Relaxed surfaces of GeSi7 (R-3m)

Miller indices refer to the conventional cell with roughly a = 3.9 Å, c = 75.7 Å. A slab's termination, or an adsorbate's site, needn't be the most stable one. Unless it was free, the lattice is the bulk crystal's, which may come from another functional.

A (0001) slab (2 Ge and 14 Si atoms), relaxed in r2SCAN:
16
Lattice="3.868 0 0 -1.934 3.3498 0 0 0 36.7043" pbc="T T F"
Ge 0 0 7.056
Si 1.934 1.117 7.757
Si 1.934 1.117 10.126
Si 0 2.233 10.892
Si 0 2.233 13.257
Si 0 0 14.036
Si 0 0 16.395
Si 1.934 1.117 17.173
Si 1.934 1.117 19.531
Si 0 2.233 20.31
Si 0 2.233 22.668
Si 0 0 23.447
Si 0 0 25.813
Si 1.934 1.117 26.578
Si 1.934 1.117 28.948
Ge 0 2.233 29.648

A (1 0 -1 10) slab (16 Ge and 112 Si atoms), relaxed in r2SCAN:
128
Lattice="7.736 0 0 0 27.615 0 0 0 25.5927" pbc="T T F"
Si 2.634 23.011 6.917
Si 7.071 9.348 7.036
Si 3.918 4.698 7.117
Si 5.804 18.469 7.098
Ge 6.327 27.333 7.41
Si 4.88 22.937 7.544
Si 4.84 9.173 7.58
Si 7.721 4.843 7.751
Si 1.944 18.543 7.817
Si 3.924 7.04 7.985
Si 6.994 13.4 8.048
Si 5.78 20.803 7.985
Si 7.693 7.25 8.083
Si 1.975 20.954 8.065
Ge 0.971 27.177 8.052
Si 4.762 13.397 8.154
Si 2.013 3.83 8.329
Si 5.736 3.769 8.394
Si 3.996 17.572 8.394
Si 7.626 17.564 8.412
Ge 1.937 24.862 8.47
Ge 5.786 25.044 8.502
Si 3.985 11.195 8.593
Si 7.622 11.156 8.585
Si 5.868 1.467 9.165
Si 1.888 1.555 9.167
Si 1.971 7.276 9.298
Si 3.931 15.319 9.28
Si 7.679 15.307 9.313
Si 7.717 21.014 9.329
Si 3.89 20.973 9.433
Si 5.793 7.178 9.47
Si 1.945 11.096 9.822
Si 7.725 24.717 9.899
Si 3.841 24.924 9.927
Si 5.807 11.05 10.106
Si 1.903 5.151 10.31
Si 5.783 5.045 10.415
Si 0.034 18.902 10.366
Si 3.914 18.853 10.412
Ge 3.86 1.219 10.528
Si 1.953 14.977 10.585
Ge 0.007 1.256 10.676
Si 5.789 15.019 10.765
Si 1.967 8.98 10.888
Si 3.847 22.773 10.924
Si 7.723 22.656 10.986
Si 5.823 8.892 11.051
Si 1.952 12.8 11.522
Ge 0.021 26.54 11.551
Ge 3.827 26.626 11.604
Si 0.017 4.832 11.672
Si 3.815 4.817 11.654
Si 5.785 12.824 11.677
Si 1.965 18.601 11.672
Si 5.845 18.573 11.696
Si 0.073 8.643 12.26
Si 3.842 8.674 12.283
Si 1.95 22.434 12.261
Si 5.756 22.439 12.263
Si 3.816 2.654 12.519
Si 1.963 16.415 12.532
Si 0.044 2.689 12.611
Si 5.803 16.444 12.661
Si 0.039 12.497 12.898
Si 5.793 26.281 12.905
Si 3.828 12.576 13.001
Si 1.925 26.305 13.028
Si 0.075 6.524 13.285
Si 3.85 6.526 13.274
Si 1.987 20.306 13.276
Si 5.78 20.305 13.271
Si 0.017 10.353 13.845
Ge 5.778 2.372 13.869
Si 3.805 10.404 13.878
Si 0.046 16.11 13.89
Si 1.91 24.127 13.882
Si 5.733 24.158 13.861
Ge 1.946 2.39 14.035
Si 3.854 16.199 14.005
Si 5.833 6.279 14.512
Si 0.019 20.068 14.507
Si 3.885 19.994 14.647
Si 1.97 6.212 14.661
Ge 5.791 0.092 14.84
Si 0.053 13.917 14.793
Si 3.862 14.019 14.947
Ge 1.955 0.135 15.017
Si 5.778 10.121 15.088
Si 7.679 23.912 15.132
Si 1.895 10.052 15.22
Si 3.821 23.833 15.216
Si 0.042 17.903 15.442
Si 5.784 4.148 15.487
Si 3.846 17.883 15.724
Si 1.962 4.123 15.753
Si 5.792 8.008 16.083
Si 7.71 21.784 16.086
Si 1.961 7.93 16.238
Si 5.879 13.644 16.214
Si 3.888 21.707 16.23
Si 1.902 13.667 16.283
Si 7.696 27.428 16.335
Si 3.945 27.497 16.392
Si 5.92 17.762 16.91
Ge 7.645 4.099 17.034
Si 1.819 17.832 17.003
Ge 3.974 3.904 17.063
Si 5.753 11.393 17.105
Si 2.067 11.404 17.176
Si 3.976 25.181 17.178
Si 7.611 25.157 17.17
Si 6.68 15.561 17.381
Ge 6.773 1.781 17.474
Si 7.692 7.975 17.47
Si 1.178 15.579 17.516
Si 1.882 21.755 17.461
Si 3.911 8.162 17.552
Si 5.828 21.928 17.558
Si 0.036 10.384 17.737
Si 1.93 24.179 17.765
Si 6.753 19.801 17.942
Si 4.81 6.032 18.004
Ge 4.407 1.611 18.184
Si 3.939 10.513 18.427
Si 1.244 19.657 18.519
Si 5.804 24.247 18.457
Si 7.04 5.93 18.633

A (10-11) slab (16 Ge and 112 Si atoms), relaxed in r2SCAN:
128
Lattice="7.736 0 0 -1.934 25.2815 0 0 0 27.1819" pbc="T T F"
Si 1.926 12.434 7.157
Si 5.791 12.49 7.161
Si 5.804 2.143 7.264
Si 1.227 4.501 7.429
Si 0.018 17.449 7.543
Si 3.176 19.802 7.698
Si -0.022 11.306 7.815
Si 3.871 11.302 7.824
Si 6.689 4.128 7.926
Si 1.875 2.394 7.967
Si 0.889 19.463 8.146
Ge 1.904 24.102 8.051
Si 3.763 17.661 8.202
Ge -0.084 1.232 8.502
Ge 3.914 1.322 8.52
Si 1.843 16.48 8.674
Si 5.833 16.688 8.731
Si -0.002 9.229 8.811
Si 3.86 9.222 8.82
Si 1.925 14.096 8.898
Si 5.793 14.218 8.884
Ge 5.778 24.126 9.002
Si 1.881 5.554 9.45
Si 5.806 5.59 9.506
Si 1.924 7.986 9.467
Si 5.804 8.005 9.468
Si 0.171 23.325 9.592
Si 3.657 23.283 9.564
Si 0.018 20.947 9.717
Si 3.792 20.9 9.715
Si -0.021 13.646 10.138
Si 3.875 13.651 10.141
Si -0.018 11.259 10.385
Si 3.868 11.261 10.389
Si 3.84 4.725 10.583
Si 0.027 2.33 10.725
Si 3.87 2.332 10.712
Si 0.012 4.746 10.697
Si 1.98 17.662 10.849
Si 5.793 20.137 10.773
Si 5.821 17.728 10.893
Si 1.922 20.078 10.9
Si 5.795 10.732 11.619
Si 1.923 10.754 11.607
Si 1.914 8.443 11.782
Si 5.789 8.426 11.787
Ge 3.841 24.279 11.815
Ge 1.947 1.507 11.909
Ge 5.807 1.499 11.874
Ge -0.07 24.292 11.871
Si 0.029 17.04 12.05
Si 3.894 17.027 12.069
Si -0.001 14.689 12.248
Si 3.877 14.679 12.255
Si 3.837 5.373 12.894
Si -0.015 7.713 12.918
Si 3.845 7.716 12.895
Si 1.894 23.426 12.939
Si 0.001 5.369 12.981
Si 5.818 21.078 12.995
Si 5.727 23.452 13.037
Si 1.9 21.054 13.076
Si 1.933 14.016 13.4
Si 5.808 14.003 13.405
Si 1.929 11.714 13.711
Si 5.804 11.705 13.716
Si 5.778 4.646 14.045
Si 1.938 4.639 14.133
Si 3.891 20.332 14.116
Si 1.916 2.262 14.204
Si 5.789 2.277 14.17
Si 0.01 17.994 14.215
Si 3.88 17.992 14.216
Si -0.019 20.335 14.242
Si 0 11.034 14.871
Si 3.863 11.038 14.859
Si 3.848 8.69 15.042
Si -0.034 8.683 15.074
Ge 1.82 24.194 15.21
Ge 3.854 1.413 15.318
Si 1.944 17.29 15.342
Si 5.813 17.264 15.336
Ge -0.026 1.424 15.352
Ge 5.584 24.2 15.379
Si 1.94 14.984 15.5
Si 5.809 14.955 15.513
Si 5.793 5.613 16.226
Si 1.921 8.018 16.222
Si 1.971 5.625 16.333
Si 5.752 8.042 16.271
Si 3.872 20.923 16.392
Si -0.13 23.357 16.354
Si 0.025 20.965 16.556
Si 3.599 23.309 16.575
Si 3.864 14.449 16.73
Si 0.018 14.458 16.735
Si 0.023 12.072 16.982
Si 3.863 12.062 16.977
Si 0.018 4.804 17.379
Si 3.92 4.822 17.431
Si -0.106 2.439 17.6
Si 4.033 2.432 17.568
Si 5.803 20.097 17.613
Si 1.947 17.749 17.655
Si 5.807 17.684 17.659
Si 2.034 20.171 17.684
Ge 1.979 1.438 18.179
Si 1.946 11.501 18.237
Si 5.812 11.621 18.22
Si 0.03 16.495 18.313
Si 3.856 16.479 18.303
Si 1.912 9.037 18.391
Si 5.892 9.237 18.444
Ge 0.176 24.29 18.545
Si 2.414 23.381 18.804
Si 3.979 8.054 18.927
Si 6.863 6.263 18.971
Ge 4.179 24.867 19.049
Ge 5.841 1.996 19.156
Si 4.903 21.548 19.18
Si 0.025 14.413 19.301
Si 3.866 14.403 19.303
Si 4.576 5.916 19.435
Si -0.013 8.279 19.568
Si 2.636 21.265 19.738
Si -1.789 23.503 19.724
Si 1.943 13.222 19.963
Si 5.816 13.279 19.968

A (10-17) slab (16 Ge and 112 Si atoms), relaxed in r2SCAN:
128
Lattice="7.736 0 0 -1.934 26.4386 0 0 0 26.5588" pbc="T T F"
Si 1.224 19.839 6.929
Si 3.858 8.554 7.292
Si 5.83 17.467 7.41
Si 1.231 3.66 7.464
Si -1.057 19.584 7.54
Si 0.682 13.133 7.709
Ge 5.338 23.783 7.783
Si 5.834 1.336 7.886
Si 6.685 3.442 8.012
Si 0.033 8.587 7.976
Si 1.824 17.936 8.007
Si 2.929 12.948 8.256
Si 3.837 10.786 8.421
Si 1.826 1.733 8.491
Si 2.048 7.524 8.488
Si 5.724 7.561 8.482
Si 0.036 10.936 8.505
Ge 2.942 23.56 8.488
Ge 1.942 21.291 8.748
Ge 5.746 21.441 8.671
Si -0.087 16.934 8.807
Si 3.904 17.162 8.795
Si 1.892 5.2 9.137
Si 5.816 5.258 9.183
Si 7.626 0.809 9.333
Si 3.931 1.051 9.282
Si 0.055 14.672 9.48
Si 3.792 14.847 9.503
Si 5.781 10.853 9.762
Si 1.941 10.788 9.874
Si 5.72 24.976 9.914
Si 1.942 25.19 9.929
Si 3.903 20.734 10.032
Si -0.041 20.884 10.05
Si 3.848 4.67 10.419
Si 0.018 4.709 10.534
Si 1.952 8.586 10.612
Si 5.817 8.656 10.565
Si 0.047 18.555 10.67
Si 5.796 14.47 10.759
Si 3.903 18.51 10.767
Si 1.906 14.546 10.922
Si 0.015 2.378 11.178
Si 3.877 2.415 11.213
Ge -0.018 24.6 11.199
Ge 3.851 24.625 11.354
Si 1.91 12.31 11.629
Si 5.774 12.288 11.586
Si 3.891 8.145 11.816
Si -0.002 8.187 11.826
Si 1.946 18.208 12.045
Si 5.863 18.185 12.034
Ge 3.852 22.216 11.975
Ge -0.043 22.258 12.023
Si 5.814 1.939 12.513
Si 1.931 1.959 12.507
Si 3.845 5.909 12.458
Si -0.011 5.964 12.537
Si 5.834 15.925 12.674
Si 3.851 11.847 12.849
Si 1.911 15.989 12.767
Si -0.027 11.856 12.871
Si 0.011 26.108 13.118
Si 3.838 26.111 13.234
Si 1.908 21.778 13.293
Si 5.77 21.827 13.387
Si 3.839 9.634 13.616
Si 5.775 5.487 13.735
Si -0.017 9.631 13.654
Si 1.928 5.551 13.828
Si 3.878 15.53 13.953
Si 1.96 19.523 14.012
Si 5.828 19.529 13.997
Si -0.005 15.548 14.055
Si 1.889 3.292 14.475
Si 5.798 3.273 14.469
Ge 5.832 25.657 14.478
Ge 1.893 25.702 14.561
Si 0.04 13.317 14.692
Si 3.886 13.301 14.669
Si 1.927 9.197 14.909
Si 5.76 9.168 14.863
Ge 1.921 23.281 15.159
Si 0.022 19.057 15.306
Si 3.909 19.1 15.329
Ge 5.765 23.322 15.313
Si 5.747 6.935 15.574
Si 1.971 7.015 15.732
Si -0.035 2.925 15.831
Si 3.84 2.982 15.759
Si 1.973 12.823 15.936
Si 5.834 12.884 15.889
Si 3.899 16.769 15.968
Si -0.015 16.799 16.088
Si -0.016 0.595 16.457
Si 3.874 0.758 16.5
Si 5.801 10.678 16.631
Si 0.001 22.712 16.56
Si 3.781 22.949 16.612
Si 1.926 10.628 16.737
Si -0.06 6.772 16.93
Si 3.936 6.705 17.074
Si 0.072 20.42 17.234
Si 3.773 20.671 17.18
Si 1.958 16.219 17.318
Si 5.764 16.268 17.368
Si 3.807 4.374 17.71
Si 0.056 4.531 17.693
Ge 5.776 0.086 17.803
Ge 1.957 0.156 17.809
Si 3.904 10.52 18.008
Si 1.861 13.917 18.019
Si 5.91 13.944 18.011
Si 5.703 19.733 18.02
Ge 1.004 24.327 18.024
Si -0.017 10.734 18.08
Si 6.796 8.594 18.23
Si 5.865 3.598 18.53
Si 3.898 12.875 18.535
Si 2.826 18.034 18.49
Si 1.979 20.141 18.625
Ge 3.383 24.197 18.694
Si 4.559 8.319 18.817
Si 1.031 1.984 19.016
Si 5.106 17.806 19.045
Si 1.899 4.089 19.112
Si -0.009 12.941 19.212
Si 6.492 1.666 19.509
